Relaxed structures: In0.25Ga0.75As0.25Sb0.75/In0.5625Al0.4375As0.5Sb0.5 on InAs(001)

Each layer is strained to the substrate's lattice, and an alloy is one quasirandom cell.

Bulk In0.5625Al0.4375As0.5Sb0.5, strained in its (001) plane (7 Al, 8 As, 9 In and 8 Sb atoms), relaxed in r2SCAN+rVV10:
32
Lattice="8.6069 0 0 0 8.6069 0 0 0 12.3307" pbc="T T T"
Al 4.24 4.291 0.629
Al 4.312 0.007 0.726
In 0.079 4.376 0.728
In 8.57 8.56 0.816
As 2.296 4.337 2.12
As 2.281 8.573 2.135
As 6.299 0.05 2.233
Sb 6.347 4.231 2.242
In 2.215 2.159 3.612
Al 6.393 2.019 3.701
In 2.299 6.445 3.711
In 6.326 6.541 3.832
Sb 8.544 2.101 5.221
Sb 4.371 2.209 5.373
Sb 0.048 6.498 5.357
As 4.269 6.403 5.456
Al 4.325 4.406 6.872
In 8.56 4.256 6.982
In 4.241 8.535 6.98
In 0.088 0.05 7.107
Sb 2.272 4.228 8.523
As 2.219 0.074 8.634
Sb 6.311 4.349 8.635
Sb 6.412 8.58 8.714
Al 2.325 2.057 10.062
In 2.196 6.526 10.146
Al 6.272 2.172 10.161
Al 6.407 6.449 10.277
Sb 0.024 2.142 11.418
As 8.532 6.487 11.537
As 4.265 2.121 11.636
As 4.373 6.478 11.716

A superlattice of the two layers (10 Al, 20 As, 17 Ga, 21 In and 28 Sb atoms), relaxed in r2SCAN:
96
Lattice="8.6069 0 0 0 8.6069 0 0 0 36.8547" pbc="T T T"
Ga 4.244 4.393 0.787
In 4.384 8.534 0.81
In 8.483 0.009 0.933
Ga 0.068 4.314 0.869
As 2.199 4.395 2.242
Sb 6.416 4.305 2.335
Sb 2.181 8.513 2.449
As 6.38 8.599 2.519
Ga 6.355 6.5 3.849
Ga 6.342 2.094 3.868
In 2.271 2.287 3.856
Ga 2.247 6.318 3.857
As 4.321 6.418 5.289
Sb 8.588 6.42 5.287
Sb 8.524 2.149 5.366
As 4.401 2.154 5.403
Ga 4.359 4.318 6.7
Ga 4.332 8.561 6.705
Ga 8.558 4.312 6.839
Ga 8.593 8.562 6.835
Sb 2.178 4.366 8.226
Sb 6.431 4.311 8.338
Sb 2.182 8.519 8.266
Sb 6.439 8.593 8.381
In 2.147 2.151 9.905
Ga 6.444 2.198 9.906
Ga 2.161 6.431 9.863
Ga 6.452 6.409 9.891
Sb 4.309 6.376 11.393
Sb 8.603 6.387 11.427
Sb 4.385 2.254 11.518
Sb 8.514 2.24 11.56
Ga 0.064 4.362 13.144
Ga 4.24 4.361 13.075
In 4.436 8.578 13.061
In 8.448 8.572 13.174
As 2.203 4.415 14.52
Sb 6.402 4.338 14.618
Sb 2.192 8.518 14.639
As 6.377 8.598 14.814
Ga 6.317 2.114 16.139
In 2.272 2.268 16.09
Ga 2.292 6.364 16.109
Ga 6.313 6.511 16.164
Sb 0.011 6.454 17.481
Sb 8.523 2.16 17.567
As 4.295 6.452 17.643
As 4.375 2.156 17.696
Al 4.289 4.311 18.992
Al 4.304 8.606 19.049
In 0.04 4.342 19.233
In 0 8.578 19.26
As 2.333 4.318 20.501
As 2.327 8.588 20.542
As 6.283 0.029 20.605
Sb 6.307 4.261 20.709
In 2.258 2.166 22.032
Al 6.371 2.003 22.092
In 2.313 6.434 22.097
In 6.32 6.572 22.276
Sb 8.545 2.098 23.598
Sb 4.392 2.206 23.814
Sb 0.064 6.505 23.762
As 4.255 6.407 23.883
Al 4.328 4.411 25.301
In 8.556 4.25 25.378
In 4.239 8.533 25.413
In 0.092 0.062 25.51
Sb 2.266 4.225 26.943
As 2.213 0.074 27.052
Sb 6.316 4.352 27.058
Sb 6.421 8.577 27.133
Al 2.324 2.05 28.481
Al 6.272 2.17 28.582
In 2.194 6.53 28.568
Al 6.408 6.451 28.706
Sb 0.027 2.138 29.834
As 8.532 6.497 29.964
As 4.261 2.111 30.058
As 4.371 6.49 30.153
Al 4.217 4.285 31.372
Al 4.323 0.017 31.522
In 0.104 4.377 31.464
In 8.557 8.569 31.579
Sb 6.351 4.204 32.924
As 2.294 4.335 32.897
As 2.264 8.572 32.906
As 6.318 0.065 33.056
In 2.182 2.147 34.39
Al 6.424 2.087 34.492
In 2.294 6.454 34.495
In 6.332 6.462 34.545
Sb 4.358 2.236 36.111
Sb 8.551 2.222 36.084
Sb 0.013 6.397 36.125
As 4.305 6.376 36.186
